Relaxed structures: amorphous SiO2/HfO2 with an oxide layer of 75% Nb and 25% Ce

Each slab has the added oxide between SiO2 below and HfO2 above. Learned potentials melted, quenched and relaxed it. DFT then relaxed only its middle, for up to 12 steps.

A slab (Ce2Hf24Nb6O115Si24), relaxed in r2SCAN:
171
Lattice="10.5 0 0 0 10.5 0 0 0 30" pbc="T T F"
O 4.976 3.59 5.458
O 7.311 4.863 5.509
O 5.118 6.359 5.518
O 6.064 8.851 5.57
O 5.819 0.955 5.659
O 8.28 0.032 5.79
O 0.345 1.408 5.836
O 8.697 2.614 5.764
O 3.318 1.573 5.936
Si 5.746 4.946 5.974
Si 4.845 2.131 6.21
Si 5.002 7.804 6.247
O 3.46 8.271 6.173
Si 6.719 10.214 6.194
Si 9.296 1.217 6.34
Si 8.514 4.124 6.321
O 9.864 5.05 6.267
Si 1.825 1.175 6.514
O 1.703 10.051 6.519
O 1.164 7.209 6.725
Si 2.095 8.552 7
Si 0.31 5.913 7.299
O 5.679 4.941 7.607
O 5.481 2.404 7.72
O 1.847 2.175 7.802
O 7.958 3.794 7.818
O 5.318 7.782 7.847
O 6.62 9.999 7.832
O 9.252 0.925 7.969
O 1.253 4.799 8.031
Si 6.4 3.652 8.291
O 9.771 6.56 8.324
O 2.117 8.838 8.598
Si 1.799 3.466 8.78
Si 5.643 9.071 8.781
O 8.858 8.914 8.998
O 4.357 10.012 9.099
Si 8.928 0.033 9.273
O 3.231 3.983 9.431
Si 9.05 7.363 9.547
Si 2.93 9.622 9.765
O 0.862 2.823 9.938
O 6.532 3.29 9.853
O 7.643 6.56 9.861
O 7.614 0.691 9.966
O 10.194 0.308 10.234
O 2.261 0.515 10.244
O 6.043 8.472 10.205
O 5.144 5.83 10.446
Si 0.885 1.324 10.584
Si 7.067 2.012 10.736
Si 3.8 4.882 10.695
Si 6.31 6.943 10.707
O 2.613 5.967 11.025
O 9.752 7.36 11.021
O 3.105 8.619 11.025
O 5.768 1.536 11.575
O 8.353 2.569 11.565
O 4.055 3.878 11.936
Si 2.749 7.32 11.933
O 0.799 1.667 12.142
O 9.695 4.827 12.261
O 6.514 7.248 12.322
O 1.345 7.499 12.693
Si 8.791 3.551 12.757
Nb 10.164 6.593 12.763
O 3.953 7.011 12.982
Ce 4.505 2.137 13.117
O 7.439 4.199 13.357
O 2.494 0.512 13.668
Nb 5.518 7.937 13.841
O 9.651 2.744 13.884
Nb 0.782 1.72 14.014
O 0.081 10.251 14.133
O 6.506 1.612 14.175
O 9.121 7.006 14.246
O 2.099 3.058 14.27
O 0.711 5.742 14.412
O 4.049 8.999 14.476
O 6.533 9.434 14.52
O 4.715 3.769 14.703
Si 3.164 10.255 14.934
Hf 6.525 4.733 14.982
O 5.843 6.603 15.081
Si 6.887 0.431 15.181
Ce 2.58 4.976 15.181
O 4.183 1.019 15.267
O 8.441 0.173 15.672
Nb 10.232 10.166 15.908
O 0.562 1.368 16.016
Hf 9.982 6.23 16.023
O 8.287 5.056 16.078
O 2.145 9.704 16.084
O 0.015 8.206 16.292
O 2.755 6.972 16.505
O 6.267 0.924 16.633
Nb 4.59 2.439 16.619
O 6.13 3.91 16.748
O 0.857 4.894 16.707
O 3.36 4.035 16.98
O 3.154 1.568 17.41
Nb 1.831 8.181 17.451
Hf 7.509 4.699 18.023
O 8.617 6.621 18.028
O 0.5 10.077 18.175
O 0.755 6.737 18.325
O 8.286 9.655 18.331
O 5.395 2.33 18.438
O 8.018 2.721 18.363
O 0.327 2.848 18.453
Hf 1.874 4.777 18.575
O 6.071 6.115 18.616
O 5.787 9.578 18.599
Hf 6.987 0.895 18.651
Hf 1.593 1.316 18.656
Hf 7.125 7.99 18.803
O 2.989 8.797 18.773
O 3.42 5.876 19.321
O 2.59 3.169 19.512
O 8.548 4.692 19.827
Hf 9.457 2.806 19.875
Si 4.915 6.03 19.904
Hf 9.81 6.434 19.892
Hf 9.709 9.793 19.883
O 3.187 0.777 19.952
Hf 4.353 9.663 19.956
O 8.459 0.98 20.098
Hf 4.332 2.55 20.061
O 0.571 4.78 20.273
O 5.408 7.667 20.322
O 8.311 7.965 20.312
O 5.724 0.894 20.427
O 0.456 0.996 20.401
O 5.406 4.506 20.418
O 0.365 8.12 20.452
O 4.506 2.729 22.064
O 9.757 2.725 22.063
O 4.509 6.222 22.059
O 9.756 6.227 22.059
O 4.506 9.738 22.056
O 9.755 9.737 22.055
O 1.782 2.727 22.262
O 7.032 2.724 22.253
O 1.779 6.224 22.256
O 7.03 6.22 22.26
O 1.779 9.729 22.253
O 7.029 9.723 22.256
Hf 0.663 0.977 22.547
Hf 5.913 0.974 22.545
Hf 5.914 4.471 22.55
Hf 0.666 7.977 22.543
Hf 5.919 7.972 22.546
Hf 0.665 4.474 22.551
Hf 3.25 2.725 23.65
Hf 8.497 2.721 23.645
Hf 3.251 6.224 23.642
Hf 8.502 6.221 23.644
Hf 3.25 9.729 23.64
Hf 8.502 9.726 23.642
O 4.54 0.977 24.018
O 9.789 0.973 24.02
O 4.541 4.476 24.022
O 9.789 4.476 24.019
O 4.543 7.978 24.012
O 9.793 7.978 24.012
O 2.097 0.974 24.074
O 7.346 0.974 24.071
O 2.101 4.478 24.076
O 7.349 4.47 24.075
O 2.104 7.977 24.065
O 7.354 7.972 24.071

A slab (Ce2Hf24Nb6O115Si24), relaxed in r2SCAN:
171
Lattice="10.5 0 0 0 10.5 0 0 0 31" pbc="T T F"
O 4.485 0.013 5.43
O 4.401 7.62 5.493
O 4.502 2.638 5.976
Si 3.951 9.093 6.029
O 2.312 8.982 6.07
O 3.802 5.15 6.172
Si 5.057 1.201 6.427
O 6.688 1.162 6.592
O 2.048 3.235 6.804
Si 3.596 3.694 6.821
Si 4.222 6.594 6.773
O 0.42 6.954 7.207
Si 1.615 8.083 7.279
O 10.227 4.294 7.43
O 8.996 0.065 7.479
O 5.656 6.439 7.516
O 4.698 9.013 7.493
O 8.428 6.353 7.705
O 2.917 7.122 7.688
Si 7.608 0.792 7.908
O 4.47 0.941 7.944
Si 0.862 3.185 7.905
Si 9.959 5.845 7.946
O 0.477 1.61 8.087
O 0.916 9.347 8.08
Si 10.395 0.1 8.341
O 4.059 3.789 8.368
Si 6.963 6.134 8.408
Si 5.059 10.08 8.64
O 6.933 4.547 8.698
O 8.03 2.126 8.779
O 6.671 10.283 8.807
O 1.39 3.783 9.331
O 10.257 5.833 9.539
Si 7.177 3.237 9.572
Si 4.477 3.73 9.929
O 6.858 6.83 9.87
O 9.983 10.355 9.889
O 5.735 2.692 9.992
O 4.28 9.865 9.998
Si 0.737 4.84 10.364
O 4.879 5.224 10.489
O 2.514 8.087 10.896
O 3.486 3.044 10.994
O 7.869 3.631 10.987
Si 5.788 6.46 11.052
O 1.803 5.668 11.193
Si 3.86 8.929 11.233
O 5.031 7.825 11.389
Si 9.749 0.07 11.467
O 10.412 4.085 11.506
O 9.583 1.675 11.608
Si 9.136 3.172 11.84
Si 1.986 7.04 12.01
O 8.416 9.837 12.043
O 0.547 10.166 12.355
O 6.471 6.042 12.474
O 3.558 9.766 12.537
Si 3.501 2.817 12.606
O 0.725 7.633 12.819
O 1.953 2.649 12.973
O 3.092 6.667 13.148
O 4.486 1.695 13.264
O 4.233 4.162 13.281
O 9.004 3.452 13.423
O 7.361 1.286 13.485
Si 0.628 9.093 13.596
Nb 7.589 9.852 13.836
Ce 6.425 2.95 14.043
Si 6.635 6.486 14.039
O 5.773 9.697 13.987
Hf 0.424 3.139 14.092
O 7.557 7.774 14.288
O 9.683 9.224 14.327
Hf 3.813 10.359 14.396
O 1.559 4.861 14.598
Nb 3.413 5.469 14.567
O 1.897 9.33 14.621
O 7.268 5.159 14.735
O 5.182 6.596 14.848
O 10.495 1.47 15.026
O 2.616 1.367 15.242
O 0.6 7.41 15.727
O 7.853 10.285 15.693
O 4.934 1.05 16.032
O 7.188 3.03 15.981
O 3.864 3.832 15.953
O 0.045 3.637 16.126
O 2.892 6.496 16.05
O 3.907 9.005 16.103
Ce 9.194 8.37 16.348
Hf 0.825 5.547 16.541
Si 10.472 2.013 16.558
Nb 3.427 2.162 16.655
Nb 7.639 4.717 16.732
O 9.197 5.841 16.66
Nb 2.04 8.475 16.831
Hf 5.036 7.399 16.947
O 0.463 9.496 17.123
Hf 6.474 0.203 17.194
O 6.179 5.676 17.199
O 6.692 8.515 17.168
O 1.338 1.785 17.424
O 9.143 1.751 17.357
O 1.952 4.682 18.016
O 1.08 7.01 18.076
O 3.469 7.517 18.142
O 6.266 1.883 18.175
O 3.47 1.807 18.599
O 7.963 4.003 18.563
O 9.077 8.074 18.554
O 2.429 9.645 18.58
O 7.92 10.447 18.769
O 5.339 9.982 18.855
Hf 8.373 1.937 19.214
O 5.524 7.504 19.32
Hf 1.539 0.851 19.352
Hf 7.298 8.593 19.363
Nb 2.157 5.66 19.609
Hf 0.229 8.03 19.694
Hf 5.061 1.364 19.809
O 10.29 1.799 19.896
O 7.734 6.282 19.944
Hf 3.89 8.72 19.953
Si 7.936 4.683 20.111
O 0.341 6.044 20.349
O 3.947 5.442 20.359
O 2.189 7.637 20.377
O 0.493 9.876 20.432
O 6.88 1.903 20.548
O 9.095 3.766 20.747
O 1.809 4.105 20.751
O 6.513 4.382 20.864
Hf 5.79 6.337 20.958
O 4.04 10.462 21.068
O 1.942 1.452 21.178
O 4.439 2.63 21.295
O 7.164 8.589 21.286
O 9.803 7.976 21.575
Hf 0.436 2.804 21.697
O 4.382 7.774 21.844
Hf 3.418 4.329 22.208
Hf 6.225 2.639 22.388
Hf 0.398 6.284 22.456
Hf 0.252 9.729 22.496
O 6.949 0.686 22.552
O 6.908 6.396 22.591
O 2.404 6.057 22.697
Hf 3.307 0.966 22.932
O 10.497 4.39 22.978
Hf 8.17 8.009 23.013
O 10.456 1.222 23.075
O 2.555 2.894 23.104
O 5.189 4.517 23.206
O 2.022 10.021 23.235
O 7.977 3.097 23.27
O 0.935 7.931 23.483
Hf 3.027 8.089 23.487
O 9.112 9.688 23.631
O 9.233 6.431 23.719
O 5.024 1.708 23.756
Hf 8.745 1.346 24.19
Hf 5.831 6.231 24.229
O 4.144 9.822 24.188
Hf 6.063 10.273 24.169
O 6.629 8.301 24.34
Hf 8.869 4.473 24.404
O 4.077 6.962 24.731
O 7.215 5.232 25.203
O 9.468 2.818 25.309
O 7.303 0.654 25.36

A slab (Ce2Hf24Nb6O115Si24), relaxed in r2SCAN:
171
Lattice="10.5 0 0 0 10.5 0 0 0 30" pbc="T T F"
O 0.985 2.749 5.311
O 1.237 5.369 5.437
O 4.037 5.784 5.508
O 2.121 0.061 5.684
O 10.129 0.573 5.685
O 2.299 7.861 5.662
O 9.185 4.072 5.893
Si 1.067 1.28 6.02
Si 0.334 4.105 6.008
O 6.572 4.59 5.996
Si 2.515 6.272 5.985
O 8.583 8.67 5.99
O 7.373 2.01 6.072
O 6.233 7.219 6.056
Si 5.492 5.781 6.322
Si 7.741 3.559 6.524
O 6.373 9.893 6.529
Si 1.964 9.177 6.559
Si 9.562 9.841 6.598
Si 7.108 8.425 6.689
Si 7.122 0.737 7.088
O 0.416 9.106 7.109
O 8.574 0.166 7.615
O 1.441 1.63 7.588
O 0.587 4.054 7.608
O 2.531 6.176 7.603
O 5.068 5.57 7.882
O 2.905 9.26 7.886
O 7.752 3.458 8.18
O 3.155 3.699 8.153
O 7.347 8.009 8.248
O 6.284 1.317 8.344
Si 1.657 3.068 8.325
Si 3.575 5.255 8.437
Si 6.869 2.566 9.25
Si 2.641 9.456 9.45
Si 7.25 8.011 9.838
O 1.372 10.442 9.773
O 1.422 2.669 9.883
O 3.846 5.336 10.03
O 2.437 7.928 9.961
O 5.736 3.427 10.063
O 7.875 1.907 10.304
O 8.441 7.01 10.356
O 7.647 9.476 10.428
O 3.833 10.055 10.397
O 5.816 7.646 10.559
Si 1.207 1.277 10.722
Si 4.939 4.532 10.97
O 10.223 1.277 11.334
O 0.515 6.983 11.256
Si 1.967 7.631 11.471
Si 9.463 7.092 11.621
Si 8.695 1.686 11.663
O 5.987 5.507 11.757
O 2.348 1.101 11.895
Si 3.303 10.271 11.94
Si 8.017 9.387 12.006
O 3.956 3.917 12.143
Si 5.908 7.116 12.15
O 9.428 8.619 12.236
O 2.736 6.441 12.255
O 2.313 8.996 12.303
O 8.617 3.095 12.447
O 8.061 0.421 12.525
O 0.996 3.868 12.648
O 9.09 5.823 12.552
O 7.052 8.213 12.661
O 4.589 10.332 12.912
Nb 2.566 4.81 13.113
Nb 9.755 4.267 13.466
O 4.988 7.111 13.499
O 10.166 2.413 14.341
O 0.592 5.629 14.325
Si 5.107 10.417 14.465
O 5.791 1.404 14.622
O 3.285 5.013 14.763
O 6.314 9.382 14.905
O 8.815 4.524 15.095
O 9.37 7.69 15.13
O 1.6 7.771 15.187
O 5.958 4.525 15.336
Si 0.29 6.83 15.392
O 3.884 10.119 15.42
O 1.273 0.376 15.507
Ce 4.793 6.506 15.612
O 8.809 10.457 15.647
Nb 10.234 1.29 15.732
Nb 7.904 8.778 15.774
Nb 5.922 2.801 15.891
O 6.902 6.907 16.18
Hf 2.251 9.248 16.262
O 4.378 2.601 16.872
O 10.465 6.261 16.901
Ce 8.375 5.245 16.968
O 10.487 2.467 17.135
O 7.346 2.805 17.081
O 3.653 8.068 17.254
O 3.988 5.239 17.472
O 7.721 8.931 17.582
O 0.783 8.965 17.567
Nb 4.064 3.745 18.447
O 8.998 4.109 18.822
O 6.041 4.496 18.766
O 1.746 1.077 18.873
O 2.176 3.72 18.93
O 2.019 6.465 19.033
O 8.911 6.624 18.955
Hf 0.337 7.702 18.963
O 8.982 1.526 19.139
Hf 0.396 2.514 19.11
O 5.496 1.99 19.166
O 5.628 7.205 19.244
Hf 7.341 2.872 19.322
Hf 3.605 7.862 19.264
Hf 7.479 8.077 19.421
O 4.125 9.742 19.842
O 9.437 8.976 19.88
O 1.808 8.778 20.03
O 4.027 4.335 20.395
O 7.018 9.728 20.373
Hf 2.192 0.167 20.517
Hf 5.691 5.551 20.548
Hf 8.918 0.229 20.622
Hf 5.432 0.579 20.563
O 0.31 4.025 20.637
Hf 2.046 5.185 20.559
Hf 9.14 5.293 20.592
O 7.361 4.239 20.862
O 0.307 1.18 20.999
O 0.279 6.581 20.994
O 3.792 6.724 21.044
O 7.296 1.587 21.07
O 7.42 6.788 21.08
O 3.699 1.435 21.152
O 2.044 0.264 22.716
O 5.553 0.267 22.714
O 9.054 0.267 22.709
O 2.042 5.516 22.718
O 5.551 5.521 22.714
O 9.048 5.52 22.72
O 2.046 2.788 22.916
O 5.549 2.792 22.906
O 9.047 2.794 22.907
O 2.056 8.041 22.913
O 5.556 8.044 22.904
O 9.059 8.042 22.912
Hf 0.295 1.674 23.199
Hf 3.799 1.676 23.201
Hf 7.3 1.676 23.195
Hf 0.305 6.924 23.206
Hf 3.805 6.927 23.199
Hf 7.305 6.927 23.2
Hf 2.047 4.259 24.301
Hf 5.55 4.261 24.295
Hf 9.048 4.26 24.301
Hf 2.057 9.509 24.301
Hf 5.558 9.509 24.296
Hf 9.058 9.512 24.297
O 0.3 0.298 24.67
O 3.802 0.3 24.669
O 7.309 0.3 24.665
O 0.293 3.107 24.728
O 3.801 3.111 24.726
O 7.297 3.11 24.724
O 0.299 5.549 24.678
O 3.798 5.551 24.667
O 7.296 5.553 24.673
O 0.31 8.357 24.733
O 3.811 8.359 24.728
O 7.305 8.36 24.726

A slab (Ce2Hf24Nb6O115Si24), relaxed in r2SCAN:
171
Lattice="10.5 0 0 0 10.5 0 0 0 30" pbc="T T F"
O 5.09 1.649 5.402
O 2.459 2.173 5.418
O 3.092 10.142 5.385
O 7.808 2.2 5.667
O 2.63 7.328 5.691
Si 3.602 1.123 5.887
O 6.095 4.151 5.928
O 10.441 2.784 5.982
O 9.418 0.23 6.145
Si 6.279 2.517 6.119
O 2.141 4.635 6.075
O 0.182 6.115 6.137
Si 3.26 8.761 6.235
Si 1.507 3.139 6.314
Si 9.194 1.832 6.443
Si 1.749 6.162 6.468
O 4.846 8.746 6.458
O 8.343 5.433 6.574
O 9.32 8.074 6.702
Si 6.777 5.261 6.919
O 6.265 6.781 6.874
O 7.219 9.412 6.997
Si 9.443 6.507 7.073
Si 8.832 9.543 7.098
Si 6.088 8.315 7.364
O 3.617 1.126 7.518
O 6.202 2.205 7.718
O 2.619 8.9 7.713
O 1.699 2.822 7.909
O 8.988 1.961 8.068
O 1.749 6.509 8.075
O 6.53 4.688 8.419
Si 3.077 2.262 8.545
O 4.138 3.494 8.645
O 9.324 9.931 8.597
O 9.465 6.393 8.705
Si 5.746 3.326 8.796
Si 2.61 7.685 8.787
O 5.972 8.357 8.997
O 3.969 6.852 9.101
Si 9.174 0.898 9.261
O 2.639 1.501 9.94
O 10.473 1.378 10.064
Si 5.143 7.501 10.078
O 1.993 8.278 10.131
O 7.87 0.827 10.189
O 6.078 2.818 10.274
Si 9.841 6.535 10.261
O 9.953 8.145 10.592
O 0.739 5.833 10.809
O 6.123 6.452 10.789
Si 1.333 1.204 10.887
Si 6.968 1.763 11.122
O 8.654 5.826 11.075
Si 0.861 8.647 11.224
O 4.531 8.402 11.3
O 1.158 10.204 11.564
Si 7.312 6.234 11.87
O 5.958 0.873 12.021
O 7.992 2.653 12.02
O 1.428 2.278 12.092
Si 1.524 6.155 12.223
O 3.123 6.452 12.224
O 0.974 7.688 12.561
O 6.822 4.965 12.745
Si 3.971 7.766 12.713
O 7.697 7.467 12.847
Si 7.489 3.587 13.247
O 1.35 4.889 13.224
O 3.223 8.929 13.609
O 5.17 7.311 13.66
Nb 1.789 3.064 13.785
Ce 5.09 1.058 13.929
O 2.605 0.996 14.096
O 6.403 2.72 14.063
O 8.781 3.996 14.14
Hf 6.793 8.03 14.508
O 3.606 3.239 14.563
O 0.507 2.729 14.902
Nb 2.142 9.9 14.947
O 6.208 9.889 14.87
O 1.141 8.152 15.441
O 3.178 6.029 15.534
O 0.373 10.47 15.455
O 8.443 8.711 15.676
Nb 9.394 4.187 15.901
Si 4.358 3.114 16.027
O 5.072 1.655 16.093
O 0.58 4.967 16.099
O 5.368 4.407 16.184
O 5.953 7.309 16.252
O 8.352 5.615 16.421
Nb 4.642 6.085 16.648
Hf 1.479 6.618 16.554
Nb 9.997 9.178 16.569
O 3.008 10.035 16.563
O 8.784 2.793 16.977
O 3.293 3.3 17.214
Ce 6.836 10.191 17.249
O 10.108 7.349 17.368
O 3.082 7.256 17.676
O 9.029 10.305 17.657
O 5.22 9.725 18.341
Hf 8.485 6.498 18.358
O 1.087 9.055 18.491
O 9.718 4.757 18.578
O 4.742 5.744 18.601
O 7.284 8.166 18.622
Hf 2.887 10.077 18.638
O 1.559 1.36 18.72
O 6.898 1.607 18.665
O 7.188 4.902 18.78
Hf 8.233 3.19 18.874
O 2.01 5.044 18.98
Hf 2.875 2.933 19.097
O 3.917 1.138 19.496
Nb 3.175 6.692 19.56
O 3.728 8.555 19.82
O 9.718 6.826 20.027
O 4.541 3.417 20.123
Hf 5.882 8.431 20.146
O 9.676 2.909 20.221
Hf 0.363 4.941 20.195
Hf 5.718 1.559 20.278
Hf 5.83 4.998 20.304
Hf 0.22 8.625 20.298
Hf 0.352 1.264 20.352
O 9.617 10.22 20.375
O 1.642 3.188 20.75
O 6.986 3.208 20.759
O 6.933 6.732 20.774
O 1.627 6.781 20.752
O 1.727 10.148 20.771
O 6.548 10.197 20.76
O 4.402 6.436 20.891
O 0.508 1.448 22.414
O 5.757 1.443 22.426
O 0.503 4.944 22.415
O 5.753 4.938 22.428
O 0.505 8.446 22.416
O 5.754 8.434 22.427
O 3.037 1.443 22.61
O 8.285 1.441 22.62
O 3.033 4.947 22.612
O 8.28 4.938 22.628
O 3.034 8.446 22.612
O 8.283 8.44 22.623
Hf 1.919 3.194 22.893
Hf 7.168 3.188 22.915
Hf 1.918 6.695 22.896
Hf 7.168 6.689 22.914
Hf 1.92 10.195 22.896
Hf 7.172 10.19 22.91
Hf 4.503 1.441 24.007
Hf 9.761 1.442 24.005
Hf 4.502 4.942 24.008
Hf 9.76 4.939 24.006
Hf 4.502 8.442 24.008
Hf 9.758 8.441 24.006
O 0.556 3.195 24.372
O 3.356 3.194 24.423
O 5.798 3.189 24.387
O 8.613 3.188 24.44
O 0.554 6.693 24.373
O 3.356 6.696 24.427
O 5.799 6.687 24.387
O 8.614 6.693 24.436
O 0.554 10.197 24.371
O 3.355 10.193 24.43
O 5.798 10.191 24.377
O 8.612 10.193 24.436

A slab (Ce2Hf24Nb6O115Si24), relaxed in r2SCAN:
171
Lattice="10.5 0 0 0 10.5 0 0 0 30" pbc="T T F"
O 4.387 8.602 5.345
O 2.157 7.042 5.485
O 7.006 9.18 5.51
O 1.742 9.541 5.563
O 4.971 0.527 5.755
O 9.665 8.575 5.772
Si 2.89 8.423 5.92
Si 5.517 9.542 6.061
O 5.868 2.868 6.199
O 2.182 4.626 6.224
O 10.315 5.756 6.164
O 10.125 0.453 6.292
O 7.888 6.806 6.268
Si 8.16 8.385 6.343
O 8.047 4.34 6.369
Si 0.329 9.527 6.382
O 3.144 2.26 6.508
Si 1.388 6 6.462
Si 4.702 1.822 6.666
O 0.4 2.81 6.683
Si 8.85 5.644 6.833
Si 1.938 3.24 6.987
Si 7.188 3.207 7.091
O 8.286 2.009 7.247
Si 9.874 1.693 7.264
O 3.113 8.473 7.537
O 5.635 9.435 7.675
O 8.072 8.752 7.938
O 0.643 9.047 7.92
O 1.496 6.551 7.993
O 4.987 1.571 8.259
O 8.966 5.626 8.456
Si 1.843 8.073 8.461
O 1.97 3.516 8.572
O 6.578 3.609 8.561
O 10.328 1.296 8.749
Si 6.776 9.222 8.802
Si 5.513 2.667 9.359
O 7.318 10.435 9.735
O 4.154 3.324 9.926
O 5.989 8.242 9.886
O 2.404 8.392 9.908
Si 2.579 2.955 9.973
Si 9.305 5.969 10
Si 0.504 0.939 10.148
O 2.083 1.398 10.087
O 10.302 7.286 10.105
O 0.219 9.901 10.476
O 6.255 2.076 10.661
O 9.861 4.717 10.84
O 7.949 6.473 10.778
Si 6.695 0.599 11.094
O 2.428 6.121 11.113
Si 10.432 8.507 11.188
O 10.278 1.758 11.322
Si 2.522 7.697 11.347
O 2.097 3.618 11.404
Si 5.426 8.592 11.374
O 5.401 10.199 11.508
O 3.997 8.057 11.916
O 9.018 8.558 11.977
Si 7.959 7.33 12.146
Si 2.616 4.963 12.225
O 1.215 8.214 12.159
O 7.663 0.577 12.375
Ce 10.068 3.388 12.539
O 6.463 7.909 12.458
O 4.053 5.077 12.878
O 7.825 3.683 13.263
O 1.378 5.092 13.334
O 8.395 6.444 13.405
Nb 8.373 0.31 14.14
O 9.693 1.485 14.124
Nb 8.105 4.949 14.524
O 2.646 6.983 14.478
O 9.92 4.217 14.578
Ce 4.62 6.512 14.554
Si 1.353 6.057 14.746
O 8.94 9.106 14.693
O 0.165 7.152 14.806
O 3.362 9.805 15.096
O 6.496 5.663 15.322
O 7.128 0.709 15.448
O 4.011 4.715 15.582
Si 10.118 8.437 15.683
O 1.416 5.045 16.022
O 0.495 9.77 16.011
O 4.203 1.775 16.107
Nb 3.172 3.265 16.387
O 1.379 2.432 16.458
O 8.499 4.768 16.454
O 4.716 7.791 16.522
O 6.246 3.242 16.706
Hf 10.319 3.855 16.667
Nb 3.399 9.295 16.732
Hf 6.003 1.281 16.988
O 9.534 7.761 16.995
O 9.405 2.103 17.239
O 2.055 7.765 17.151
Nb 6.558 4.985 17.326
Hf 0.547 0.688 17.457
O 4.999 10.103 17.663
O 7.339 6.8 17.95
O 2.377 10.498 18.081
O 3.42 3.542 18.15
O 5.137 5.699 18.21
Hf 5.648 7.869 18.498
O 10.212 4.303 18.619
O 10.054 9.775 18.638
O 6.999 1.424 18.784
O 7.223 9.159 18.813
O 7.354 4.182 18.891
Nb 2.117 7.373 18.938
Hf 8.894 7.961 18.865
Hf 8.787 2.655 19.215
O 3.668 8.417 19.226
O 0.32 1.649 19.339
O 2.583 5.695 19.278
O 0.352 7.196 19.644
O 3.478 1.837 20.124
Hf 3.396 3.816 20.142
Hf 3.418 10.423 20.151
Hf 7.115 0.004 20.327
O 8.646 6.425 20.254
O 5.847 7.105 20.315
Hf 10.401 5.267 20.402
Hf 10.365 0.089 20.47
Hf 6.835 5.466 20.468
O 8.672 1.304 20.692
O 8.75 9.254 20.85
O 1.681 9.561 20.794
O 5.254 9.886 20.76
O 1.561 4.044 20.932
O 8.87 3.971 20.894
O 5.239 4.135 20.877
O 3.472 0.057 22.536
O 6.966 0.061 22.538
O 10.473 0.062 22.535
O 3.465 5.312 22.541
O 6.967 5.309 22.54
O 10.464 5.311 22.539
O 3.468 2.784 22.726
O 6.963 2.783 22.731
O 10.465 2.786 22.733
O 3.466 8.032 22.737
O 6.97 8.031 22.728
O 10.462 8.035 22.734
Hf 1.716 3.901 23.019
Hf 5.215 3.903 23.021
Hf 8.714 3.901 23.021
Hf 1.715 9.148 23.019
Hf 5.218 9.149 23.02
Hf 8.715 9.151 23.019
Hf 3.468 1.313 24.118
Hf 6.964 1.315 24.122
Hf 10.467 1.313 24.119
Hf 3.463 6.563 24.126
Hf 6.966 6.565 24.123
Hf 10.461 6.563 24.125
O 1.72 0.018 24.49
O 5.219 0.02 24.492
O 8.72 0.024 24.487
O 1.72 2.459 24.543
O 5.213 2.464 24.549
O 8.713 2.464 24.548
O 1.713 5.267 24.495
O 5.212 5.271 24.496
O 8.713 5.271 24.495
O 1.709 7.71 24.549
O 5.218 7.712 24.547
O 8.711 7.715 24.554
